Relaxed structures from a DFT study of the etch step (*Ge)GeF3 + *Ge-F → *Ge + *Ge + GeF4(g) (GeF4 leaving, with a neighbour's F; once the site has reacted with 2 F2) on Si0.5Ge0.5(100)-(2×1), with one F on each dimer atom

They can include metastable forms and reference structures, such as a clean host or a free molecule. Learned potentials proposed many of the starting structures, and made any amorphous part.

A slab (F8Ge27H16Si28), relaxed in r2SCAN+rVV10 with the first 32 atoms held:
79
Lattice="11.0667 0 0 0 11.0667 0 0 0 25" pbc="T T F"
H 3.598 0.842 6.015
H 9.121 0.841 6.005
H 4.704 1.916 6.021
H 10.257 1.954 6.036
H 0.807 3.582 6.037
H 6.372 3.599 6.016
H 1.93 4.685 6.029
H 7.483 4.721 6.046
H 9.133 6.326 6.044
H 3.584 6.371 6
H 4.724 7.489 6.036
H 10.237 7.505 6.044
H 0.831 9.102 6.049
H 6.342 9.119 6.042
H 1.928 10.234 6.016
H 7.467 10.225 6.018
Ge 2.767 0 6.959
Ge 8.3 0 6.959
Si 0 2.767 6.959
Ge 5.533 2.767 6.959
Ge 2.767 5.533 6.959
Si 8.3 5.533 6.959
Si 0 8.3 6.959
Si 5.533 8.3 6.959
Si 1.383 1.383 8.343
Ge 6.917 1.383 8.343
Si 4.15 4.15 8.343
Ge 9.683 4.15 8.343
Si 1.383 6.917 8.343
Si 6.917 6.917 8.343
Ge 4.15 9.683 8.343
Ge 9.683 9.683 8.343
Si 5.543 0 9.714
Si 2.73 2.803 9.688
Si 0.034 5.517 9.706
Ge 5.516 5.551 9.706
Ge 2.746 8.285 9.737
Si 8.267 8.291 9.702
Ge 0.025 0.02 9.756
Ge 8.338 2.734 9.785
Ge 4.142 1.402 11.031
Si 6.916 4.178 11.016
Ge 9.65 6.87 11.041
Si 1.336 4.123 11.118
Si 1.411 9.685 11.095
Ge 6.911 9.696 11.139
Si 9.744 1.369 11.19
Ge 4.143 6.935 11.207
Ge 5.599 2.822 12.414
Si 8.235 5.471 12.408
Ge 11.06 8.295 12.416
Si 2.795 11.057 12.402
Ge 8.36 0.012 12.613
Si 0.003 2.75 12.567
Ge 2.692 5.489 12.568
Si 5.536 8.351 12.583
Si 1.441 1.302 13.828
Si 6.943 6.892 13.786
Ge 7.131 1.684 13.942
Ge 9.383 3.94 13.893
Ge 4.188 4.133 13.913
Si 9.77 9.629 13.926
Si 4.195 9.828 13.872
Ge 1.24 6.87 13.976
Si 5.203 0.597 15.112
Ge 3.309 2.194 15.086
Si 10.383 5.848 15.145
Ge 8.786 7.741 15.064
Ge 2.275 8.871 15.1
Si 0.505 10.604 15.078
Si 5.581 5.586 15.169
F 4.65 6.556 16.018
F 6.472 4.742 16.181
F 5.509 0.142 16.607
F 0.151 11.026 16.577
F 2.837 2.589 16.719
F 10.762 5.525 16.657
F 8.257 8.142 16.679
F 2.651 8.578 16.772
